Relaxed structures from a DFT study of SiHMe3 adsorbed on fluorinated monoclinic HfO2(-111), with 18.3 F per nm²

They can include metastable forms and reference structures, such as a clean host or a free molecule. Learned potentials proposed many of the starting structures, and made any amorphous part.

A slab (C3F48H10Hf36O48Si), relaxed in r2SCAN+rVV10 with the first 48 atoms held:
146
Lattice="11.8704 0 0 -4.9449 11.0328 0 0 0 32" pbc="T T F"
F 9.338 1.95 5.002
F 3.736 5.632 5
F -1.868 9.308 5
F 0.893 5.012 5.549
F 6.496 1.331 5.55
F 7.156 8.689 5.55
F 2.478 2.905 5.79
F 8.741 6.584 5.793
F 3.136 10.257 5.793
F -0.059 2.375 5.91
F 6.208 6.051 5.912
F 0.603 9.726 5.913
F 7.902 3.656 6.112
F 2.297 7.333 6.113
F -3.308 11.009 6.113
F 10.588 0.273 6.436
F 4.982 3.952 6.436
F -0.624 7.63 6.437
O 4.238 0.622 6.831
Hf 9.644 2.478 6.787
O -1.368 4.301 6.831
Hf 4.039 6.155 6.787
O 4.898 7.978 6.832
Hf -1.566 9.832 6.787
Hf 6.326 0.195 7.047
Hf 0.721 3.875 7.045
Hf 6.986 7.552 7.046
Hf 3.796 2.488 7.232
Hf -1.809 6.166 7.234
Hf 4.457 9.844 7.234
F 8.348 0.873 7.5
F 2.743 4.551 7.499
F -2.862 8.229 7.502
Hf 0.484 0.349 7.714
Hf 6.749 4.027 7.713
Hf 1.143 7.705 7.713
F 1.806 2.053 7.871
O 5.873 2.157 7.941
F 8.072 5.729 7.873
O 0.267 5.835 7.941
F 2.467 9.407 7.875
O 6.533 9.512 7.942
O -0.677 2.062 8.205
O 5.588 5.74 8.205
O -0.017 9.419 8.206
O 8.494 3.226 8.455
O 2.889 6.904 8.455
O -2.716 10.583 8.455
O 3.811 2.909 9.173
O -1.792 6.596 9.166
O 4.472 10.267 9.182
O 6.611 0.209 9.504
O 0.999 3.88 9.481
O 7.258 7.56 9.483
O 0.209 0.252 9.819
O 6.481 3.924 9.817
O 0.871 7.609 9.816
Hf 5.49 1.981 10.11
Hf -0.097 5.649 10.086
Hf 6.159 9.332 10.111
O -1.401 4.1 10.25
O 4.205 0.423 10.264
Hf -0.288 2.316 10.294
Hf 5.97 5.989 10.287
O 4.871 7.773 10.28
Hf 0.375 9.678 10.306
O 9.63 1.684 10.542
Hf 8.537 3.475 10.496
O 4.021 5.363 10.512
Hf 2.92 7.144 10.508
O -1.568 9.041 10.55
Hf -2.679 10.825 10.514
Hf 8.364 0.111 10.737
Hf 2.756 3.805 10.728
Hf -2.861 7.486 10.707
O 1.765 1.85 10.981
O 8.023 5.53 10.981
O 2.424 9.201 10.996
O 1.633 5.578 11.336
O -3.958 9.259 11.333
O 7.247 1.903 11.367
O -1.182 6.526 11.627
O 4.453 2.883 11.657
O 5.086 10.195 11.68
O -0.249 2.613 12.334
O 5.982 6.182 12.346
O 0.436 9.993 12.355
O 2.626 0.042 12.617
O 8.88 3.717 12.598
O 3.276 7.359 12.59
O -3.238 7.29 12.843
F 0.16 0.081 12.916
O 2.358 3.63 12.861
F 0.793 7.44 12.912
O 3.047 10.954 12.901
Hf 1.478 1.773 13.066
F 6.425 3.696 13.148
Hf 7.739 5.441 13.076
Hf 2.149 9.101 13.09
F -0.12 4.92 13.314
F 6.209 8.536 13.315
F 5.485 1.327 13.43
Hf 7.623 1.91 13.605
Hf -1.182 6.966 13.565
Hf 4.384 3.311 13.662
Hf 1.908 5.623 13.721
Hf -3.636 9.266 13.734
Hf 5.151 10.634 13.662
O 9.667 1.503 13.83
O -1.544 8.854 13.883
Hf -1.401 3.339 14.037
O 3.962 5.21 13.958
Hf 4.855 6.993 14.02
Hf -0.731 10.699 14.057
F 3.965 9.07 14.285
F 3.185 1.801 14.382
F -2.361 5.481 14.366
F 0.315 2.112 14.682
F 6.625 5.886 14.691
F 1.019 9.518 14.697
F 8.363 3.34 14.902
F 2.622 7.143 14.878
F -2.805 10.689 14.947
F 0.13 6.577 15.013
F 6.625 10.154 14.972
F 7.226 0.979 15.209
F 1.736 4.475 15.224
F 8.166 8.085 15.228
F 5.335 3.121 15.316
H 4.479 10.925 15.678
F -1.075 3.818 15.836
F 5.098 7.463 15.844
F 4.524 0.134 15.861
H 2.972 8.76 17.027
H 1.922 10.196 17.073
Si 4.308 10.835 17.21
H 8.082 1.979 17.382
H 9.836 2.202 17.48
H 6.065 9.107 17.454
C 2.831 9.746 17.475
H 6.746 10.731 17.639
C 9.007 1.554 17.771
C 5.883 10.101 17.863
H 2.689 9.598 18.549
H 8.953 1.565 18.864
H 5.806 10.013 18.95

A slab (C3F48H10Hf36O48Si), relaxed in r2SCAN+rVV10 with the first 48 atoms held:
146
Lattice="11.8704 0 0 -4.9449 11.0328 0 0 0 32" pbc="T T F"
F 9.338 1.95 5.002
F 3.736 5.632 5
F -1.868 9.308 5
F 0.893 5.012 5.549
F 6.496 1.331 5.55
F 7.156 8.689 5.55
F 2.478 2.905 5.79
F 8.741 6.584 5.793
F 3.136 10.257 5.793
F -0.059 2.375 5.91
F 6.208 6.051 5.912
F 0.603 9.726 5.913
F 7.902 3.656 6.112
F 2.297 7.333 6.113
F -3.308 11.009 6.113
F 10.588 0.273 6.436
F 4.982 3.952 6.436
F -0.624 7.63 6.437
O 4.238 0.622 6.831
Hf 9.644 2.478 6.787
O -1.368 4.301 6.831
Hf 4.039 6.155 6.787
O 4.898 7.978 6.832
Hf -1.566 9.832 6.787
Hf 6.326 0.195 7.047
Hf 0.721 3.875 7.045
Hf 6.986 7.552 7.046
Hf 3.796 2.488 7.232
Hf -1.809 6.166 7.234
Hf 4.457 9.844 7.234
F 8.348 0.873 7.5
F 2.743 4.551 7.499
F -2.862 8.229 7.502
Hf 0.484 0.349 7.714
Hf 6.749 4.027 7.713
Hf 1.143 7.705 7.713
F 1.806 2.053 7.871
O 5.873 2.157 7.941
F 8.072 5.729 7.873
O 0.267 5.835 7.941
F 2.467 9.407 7.875
O 6.533 9.512 7.942
O -0.677 2.062 8.205
O 5.588 5.74 8.205
O -0.017 9.419 8.206
O 8.494 3.226 8.455
O 2.889 6.904 8.455
O -2.716 10.583 8.455
O 3.811 2.911 9.18
O -1.793 6.587 9.175
O 4.474 10.274 9.166
O 6.598 0.205 9.482
O 1.006 3.887 9.503
O 7.264 7.557 9.482
O 0.212 0.253 9.817
O 6.474 3.929 9.819
O 0.876 7.602 9.817
Hf 5.5 1.977 10.11
Hf -0.114 5.659 10.111
Hf 6.168 9.326 10.086
O 4.864 7.777 10.25
O 4.212 0.418 10.28
Hf -0.285 2.322 10.306
O -1.399 4.1 10.264
Hf 5.977 5.993 10.294
Hf 0.365 9.666 10.287
O 9.643 1.686 10.55
Hf 8.531 3.47 10.514
O 4.025 5.361 10.541
Hf 2.932 7.152 10.496
O -1.584 9.041 10.512
Hf -2.684 10.822 10.509
Hf 8.35 0.131 10.707
Hf 2.759 3.788 10.736
Hf -2.848 7.483 10.729
O 1.765 1.846 10.996
O 8.031 5.527 10.981
O 2.418 9.207 10.981
O 7.253 1.903 11.332
O -3.971 9.255 11.337
O 1.643 5.58 11.367
O 5.083 10.203 11.627
O 4.426 2.839 11.678
O -1.151 6.56 11.658
O 6.017 6.291 12.334
O 0.377 9.858 12.346
O -0.224 2.639 12.354
O 2.617 0.004 12.59
O 8.892 3.719 12.617
O 3.275 7.394 12.599
O 3.028 10.967 12.842
F 0.134 0.085 12.912
O 2.388 3.598 12.901
F 6.426 3.758 12.913
O -3.247 7.307 12.861
Hf 1.489 1.746 13.09
Hf 7.744 5.45 13.066
Hf 2.134 9.118 13.076
F 0.821 7.372 13.151
F 5.55 1.18 13.313
F 6.146 8.598 13.314
F -0.118 5.004 13.432
Hf 2.019 5.586 13.606
Hf 5.084 10.643 13.565
Hf 7.576 1.911 13.733
Hf 4.492 3.278 13.66
Hf -1.22 6.988 13.663
Hf -3.696 9.301 13.722
O 4.064 5.179 13.829
O 9.668 1.498 13.883
Hf 4.865 7.016 14.037
O -1.642 8.888 13.958
Hf -0.75 10.67 14.02
Hf -1.39 3.343 14.058
F 3.306 1.715 14.284
F -2.419 5.478 14.382
F 3.904 9.158 14.366
F 0.36 2.163 14.698
F 6.581 5.789 14.682
F 1.021 9.563 14.69
F 8.407 3.332 14.947
F 2.762 7.014 14.904
F -2.982 10.82 14.878
F 5.968 2.797 14.969
F 6.396 10.254 15.012
F 7.507 0.728 15.227
F 1.626 4.655 15.21
F 8.002 8.152 15.224
F -0.271 6.799 15.318
H 3.827 3.568 15.68
F 4.439 0.107 15.844
F 5.193 7.497 15.836
F -1.079 3.811 15.861
H 2.342 1.386 17.029
H 1.284 2.815 17.076
Si 3.665 3.47 17.212
H 5.433 1.752 17.448
H 2.478 5.637 17.397
C 2.195 2.371 17.477
H 4.232 5.874 17.481
H 6.105 3.379 17.634
C 3.41 5.219 17.778
C 5.246 2.744 17.858
H 2.054 2.222 18.551
H 5.173 2.654 18.946
H 3.365 5.229 18.871

A slab (C3F48H10Hf36O48Si), relaxed in r2SCAN+rVV10 with the first 48 atoms held:
146
Lattice="11.8704 0 0 -4.9449 11.0328 0 0 0 32" pbc="T T F"
F 9.338 1.95 5.002
F 3.736 5.632 5
F -1.868 9.308 5
F 0.893 5.012 5.549
F 6.496 1.331 5.55
F 7.156 8.689 5.55
F 2.478 2.905 5.79
F 8.741 6.584 5.793
F 3.136 10.257 5.793
F -0.059 2.375 5.91
F 6.208 6.051 5.912
F 0.603 9.726 5.913
F 7.902 3.656 6.112
F 2.297 7.333 6.113
F -3.308 11.009 6.113
F 10.588 0.273 6.436
F 4.982 3.952 6.436
F -0.624 7.63 6.437
O 4.238 0.622 6.831
Hf 9.644 2.478 6.787
O -1.368 4.301 6.831
Hf 4.039 6.155 6.787
O 4.898 7.978 6.832
Hf -1.566 9.832 6.787
Hf 6.326 0.195 7.047
Hf 0.721 3.875 7.045
Hf 6.986 7.552 7.046
Hf 3.796 2.488 7.232
Hf -1.809 6.166 7.234
Hf 4.457 9.844 7.234
F 8.348 0.873 7.5
F 2.743 4.551 7.499
F -2.862 8.229 7.502
Hf 0.484 0.349 7.714
Hf 6.749 4.027 7.713
Hf 1.143 7.705 7.713
F 1.806 2.053 7.871
O 5.873 2.157 7.941
F 8.072 5.729 7.873
O 0.267 5.835 7.941
F 2.467 9.407 7.875
O 6.533 9.512 7.942
O -0.677 2.062 8.205
O 5.588 5.74 8.205
O -0.017 9.419 8.206
O 8.494 3.226 8.455
O 2.889 6.904 8.455
O -2.716 10.583 8.455
O 3.812 2.909 9.173
O -1.792 6.596 9.166
O 4.472 10.267 9.182
O 6.611 0.209 9.504
O 0.999 3.88 9.481
O 7.258 7.56 9.482
O 0.209 0.252 9.819
O 6.481 3.924 9.817
O 0.871 7.609 9.816
Hf 5.49 1.981 10.11
Hf -0.097 5.649 10.086
Hf 6.16 9.332 10.111
O -1.401 4.1 10.25
O 4.206 0.423 10.264
Hf -0.288 2.316 10.294
Hf 5.97 5.989 10.287
O 4.872 7.773 10.28
Hf 0.375 9.677 10.306
O 9.63 1.684 10.542
Hf 8.537 3.474 10.496
O 4.021 5.363 10.512
Hf 2.921 7.144 10.508
O -1.568 9.041 10.549
Hf -2.679 10.825 10.514
Hf 8.364 0.111 10.737
Hf 2.757 3.805 10.728
Hf -2.861 7.486 10.707
O 1.766 1.85 10.98
O 8.023 5.53 10.981
O 2.425 9.201 10.996
O 1.633 5.578 11.336
O -3.957 9.258 11.333
O 7.248 1.903 11.367
O -1.182 6.526 11.627
O 4.454 2.883 11.657
O 5.086 10.194 11.68
O -0.249 2.614 12.334
O 5.982 6.182 12.346
O 0.436 9.993 12.355
O 2.627 0.042 12.617
O 8.88 3.717 12.599
O 3.277 7.359 12.59
O -3.237 7.29 12.842
F 0.16 0.081 12.914
O 2.358 3.63 12.861
F 0.794 7.44 12.912
O 3.048 10.954 12.901
Hf 1.479 1.773 13.066
F 6.426 3.696 13.149
Hf 7.739 5.441 13.076
Hf 2.149 9.101 13.09
F -0.119 4.92 13.315
F 6.21 8.536 13.314
F 5.486 1.327 13.431
Hf 7.624 1.909 13.606
Hf -1.181 6.966 13.565
Hf 4.385 3.31 13.662
Hf 1.909 5.623 13.721
Hf -3.635 9.266 13.733
Hf 5.152 10.634 13.661
O 9.668 1.503 13.829
O -1.543 8.853 13.883
Hf -1.4 3.339 14.037
O 3.963 5.21 13.958
Hf 4.855 6.993 14.02
Hf -0.73 10.699 14.058
F 3.966 9.071 14.284
F 3.186 1.801 14.382
F -2.361 5.481 14.366
F 0.316 2.112 14.682
F 6.626 5.886 14.69
F 1.02 9.518 14.698
F 8.365 3.338 14.904
F 2.624 7.142 14.879
F -2.803 10.688 14.947
F 0.13 6.577 15.013
F 6.628 10.153 14.97
F 7.229 0.977 15.21
F 1.737 4.475 15.224
F 8.167 8.084 15.228
F 5.336 3.121 15.316
H 4.486 10.925 15.679
F -1.073 3.818 15.836
F 5.1 7.465 15.843
F 4.526 0.135 15.861
H 2.994 8.748 17.022
H 1.94 10.179 17.074
Si 4.322 10.828 17.211
H 8.088 1.967 17.39
H 6.088 9.107 17.449
H 9.841 2.196 17.486
C 2.85 9.731 17.474
H 6.762 10.734 17.632
C 9.015 1.544 17.776
C 5.902 10.1 17.858
H 2.709 9.579 18.548
H 8.962 1.553 18.869
H 5.829 10.012 18.946

A slab (C3F48H10Hf36O48Si), relaxed in r2SCAN+rVV10 with the first 48 atoms held:
146
Lattice="11.8704 0 0 -4.9449 11.0328 0 0 0 32" pbc="T T F"
F 9.338 1.95 5.002
F 3.736 5.632 5
F -1.868 9.308 5
F 0.893 5.012 5.549
F 6.496 1.331 5.55
F 7.156 8.689 5.55
F 2.478 2.905 5.79
F 8.741 6.584 5.793
F 3.136 10.257 5.793
F -0.059 2.375 5.91
F 6.208 6.051 5.912
F 0.603 9.726 5.913
F 7.902 3.656 6.112
F 2.297 7.333 6.113
F -3.308 11.009 6.113
F 10.588 0.273 6.436
F 4.982 3.952 6.436
F -0.624 7.63 6.437
O 4.238 0.622 6.831
Hf 9.644 2.478 6.787
O -1.368 4.301 6.831
Hf 4.039 6.155 6.787
O 4.898 7.978 6.832
Hf -1.566 9.832 6.787
Hf 6.326 0.195 7.047
Hf 0.721 3.875 7.045
Hf 6.986 7.552 7.046
Hf 3.796 2.488 7.232
Hf -1.809 6.166 7.234
Hf 4.457 9.844 7.234
F 8.348 0.873 7.5
F 2.743 4.551 7.499
F -2.862 8.229 7.502
Hf 0.484 0.349 7.714
Hf 6.749 4.027 7.713
Hf 1.143 7.705 7.713
F 1.806 2.053 7.871
O 5.873 2.157 7.941
F 8.072 5.729 7.873
O 0.267 5.835 7.941
F 2.467 9.407 7.875
O 6.533 9.512 7.942
O -0.677 2.062 8.205
O 5.588 5.74 8.205
O -0.017 9.419 8.206
O 8.494 3.226 8.455
O 2.889 6.904 8.455
O -2.716 10.583 8.455
O 3.812 2.909 9.173
O -1.792 6.596 9.167
O 4.472 10.267 9.182
O 6.611 0.209 9.504
O 0.999 3.88 9.481
O 7.258 7.56 9.483
O 0.209 0.252 9.819
O 6.481 3.924 9.817
O 0.871 7.609 9.816
Hf 5.491 1.981 10.11
Hf -0.097 5.649 10.086
Hf 6.16 9.332 10.111
O -1.401 4.1 10.25
O 4.206 0.422 10.265
Hf -0.288 2.316 10.294
Hf 5.97 5.989 10.287
O 4.871 7.773 10.28
Hf 0.375 9.677 10.306
O 9.63 1.684 10.542
Hf 8.537 3.474 10.497
O 4.021 5.363 10.512
Hf 2.921 7.144 10.508
O -1.568 9.041 10.549
Hf -2.679 10.825 10.514
Hf 8.364 0.111 10.737
Hf 2.756 3.805 10.728
Hf -2.861 7.486 10.707
O 1.765 1.849 10.981
O 8.023 5.529 10.982
O 2.425 9.2 10.996
O 1.633 5.578 11.336
O -3.957 9.258 11.333
O 7.248 1.903 11.367
O -1.182 6.526 11.628
O 4.453 2.882 11.657
O 5.086 10.194 11.68
O -0.248 2.613 12.335
O 5.982 6.182 12.346
O 0.436 9.992 12.355
O 2.627 0.042 12.617
O 8.881 3.718 12.599
O 3.276 7.358 12.59
O -3.237 7.289 12.843
F 0.16 0.081 12.914
O 2.359 3.63 12.86
F 0.795 7.439 12.913
O 3.047 10.954 12.901
Hf 1.479 1.773 13.066
F 6.426 3.696 13.143
Hf 7.739 5.441 13.077
Hf 2.149 9.101 13.09
F -0.119 4.92 13.315
F 6.209 8.536 13.315
F 5.487 1.325 13.428
Hf 7.622 1.909 13.607
Hf -1.181 6.966 13.565
Hf 4.386 3.31 13.66
Hf 1.91 5.623 13.722
Hf -3.635 9.266 13.734
Hf 5.152 10.634 13.661
O 9.667 1.502 13.83
O -1.544 8.853 13.884
Hf -1.4 3.339 14.036
O 3.964 5.209 13.96
Hf 4.855 6.992 14.02
Hf -0.73 10.698 14.057
F 3.965 9.071 14.285
F 3.187 1.802 14.382
F -2.361 5.48 14.367
F 0.316 2.112 14.682
F 6.625 5.883 14.691
F 1.02 9.517 14.698
F 8.362 3.339 14.903
F 2.627 7.139 14.881
F -2.804 10.688 14.947
F 0.131 6.576 15.013
F 6.628 10.154 14.97
F 7.23 0.973 15.209
F 1.737 4.473 15.224
F 8.165 8.084 15.228
F 5.346 3.117 15.309
H 4.487 10.925 15.681
F -1.077 3.815 15.837
F 5.104 7.467 15.843
F 4.526 0.136 15.86
H 3.012 8.736 17.031
H 1.945 10.159 17.075
Si 4.322 10.827 17.213
H 8.067 1.955 17.393
H 9.819 2.202 17.485
H 6.1 9.12 17.452
C 2.859 9.72 17.477
H 6.762 10.752 17.634
C 9 1.542 17.778
C 5.907 10.112 17.861
H 2.718 9.572 18.552
H 8.949 1.551 18.871
H 5.836 10.023 18.949

A slab (C3F48H10Hf36O48Si), relaxed in r2SCAN+rVV10 with the first 48 atoms held:
146
Lattice="11.8704 0 0 -4.9449 11.0328 0 0 0 32" pbc="T T F"
F 9.338 1.95 5.002
F 3.736 5.632 5
F -1.868 9.308 5
F 0.893 5.012 5.549
F 6.496 1.331 5.55
F 7.156 8.689 5.55
F 2.478 2.905 5.79
F 8.741 6.584 5.793
F 3.136 10.257 5.793
F -0.059 2.375 5.91
F 6.208 6.051 5.912
F 0.603 9.726 5.913
F 7.902 3.656 6.112
F 2.297 7.333 6.113
F -3.308 11.009 6.113
F 10.588 0.273 6.436
F 4.982 3.952 6.436
F -0.624 7.63 6.437
O 4.238 0.622 6.831
Hf 9.644 2.478 6.787
O -1.368 4.301 6.831
Hf 4.039 6.155 6.787
O 4.898 7.978 6.832
Hf -1.566 9.832 6.787
Hf 6.326 0.195 7.047
Hf 0.721 3.875 7.045
Hf 6.986 7.552 7.046
Hf 3.796 2.488 7.232
Hf -1.809 6.166 7.234
Hf 4.457 9.844 7.234
F 8.348 0.873 7.5
F 2.743 4.551 7.499
F -2.862 8.229 7.502
Hf 0.484 0.349 7.714
Hf 6.749 4.027 7.713
Hf 1.143 7.705 7.713
F 1.806 2.053 7.871
O 5.873 2.157 7.941
F 8.072 5.729 7.873
O 0.267 5.835 7.941
F 2.467 9.407 7.875
O 6.533 9.512 7.942
O -0.677 2.062 8.205
O 5.588 5.74 8.205
O -0.017 9.419 8.206
O 8.494 3.226 8.455
O 2.889 6.904 8.455
O -2.716 10.583 8.455
O 3.807 2.904 9.174
O -1.797 6.599 9.172
O 4.479 10.254 9.185
O 6.586 0.191 9.528
O 1 3.889 9.491
O 7.263 7.541 9.509
O 0.208 0.244 9.821
O 6.475 3.912 9.815
O 0.877 7.614 9.817
Hf 5.491 1.949 10.095
Hf -0.116 5.661 10.099
Hf 6.149 9.318 10.093
O -1.403 4.103 10.236
O 4.183 0.412 10.29
Hf -0.315 2.321 10.289
Hf 5.979 5.966 10.296
O 4.869 7.742 10.271
Hf 0.387 9.675 10.309
O 9.634 1.688 10.384
Hf 8.547 3.447 10.469
O 4.019 5.353 10.541
Hf 2.926 7.163 10.506
Hf -2.696 10.809 10.501
O -1.574 9.034 10.553
Hf 2.758 3.792 10.709
Hf -2.856 7.467 10.746
Hf 8.411 0.118 10.851
O 1.737 1.864 10.991
O 8.04 5.482 11.012
O 2.397 9.178 11.099
O 7.208 1.888 11.357
O 1.63 5.588 11.351
O -3.956 9.255 11.353
O -1.207 6.478 11.648
O 4.427 2.818 11.667
O 5.038 10.075 11.658
O -0.306 2.635 12.385
O 6.01 6.161 12.352
O 0.395 10.013 12.384
O 2.588 0.067 12.625
O 8.927 3.582 12.586
O 3.29 7.309 12.635
F 0.124 0.151 12.825
O 2.376 3.648 12.88
O 8.588 7.258 12.887
F 0.693 7.408 12.971
Hf 1.438 1.823 13.051
F 6.402 3.692 13.084
Hf 7.749 5.349 13.093
Hf 2.101 9.015 13.216
F 6.25 8.544 13.324
O 2.901 10.836 13.263
Hf 7.796 1.869 13.407
F -0.091 5.019 13.521
Hf 5.047 10.738 13.543
F 5.581 1.327 13.577
Hf 4.413 3.333 13.643
Hf 1.99 5.668 13.595
Hf -1.271 6.976 13.631
O -1.596 8.909 13.738
Hf -3.671 9.317 13.725
Hf -0.767 10.721 13.915
O 3.995 5.243 13.956
Hf 4.944 7.02 13.995
Hf -1.416 3.313 14.172
F 3.232 1.774 14.349
O 9.658 1.491 14.379
F -2.395 5.403 14.359
F 4.07 9.055 14.368
F 0.415 2.265 14.737
F 6.68 5.945 14.702
F 8.186 3.433 14.822
F 2.273 7.383 14.782
F 0.833 9.621 14.781
F 6.616 10.297 14.905
F -2.667 10.661 15.02
F 1.749 4.756 15.251
F -0.366 6.916 15.323
F 8.184 8.17 15.252
F 5.234 3.159 15.383
F 7.179 0.99 15.65
F 4.869 7.189 15.883
F 4.741 0.444 16.021
F -1.178 3.818 15.977
Si 6.164 0.612 16.864
H 2.144 9.347 16.864
H 4.609 10.767 17.058
H 10.977 0.783 17.185
H 9.366 1.504 17.262
C 9.957 0.63 17.531
H 5.758 2.928 17.543
C 1.667 10.02 17.576
H 0.769 9.517 17.944
C 6.001 1.992 18.041
H 2.341 10.165 18.422
H 9.957 0.494 18.611
H 6.944 2.11 18.581
H 5.226 1.763 18.775
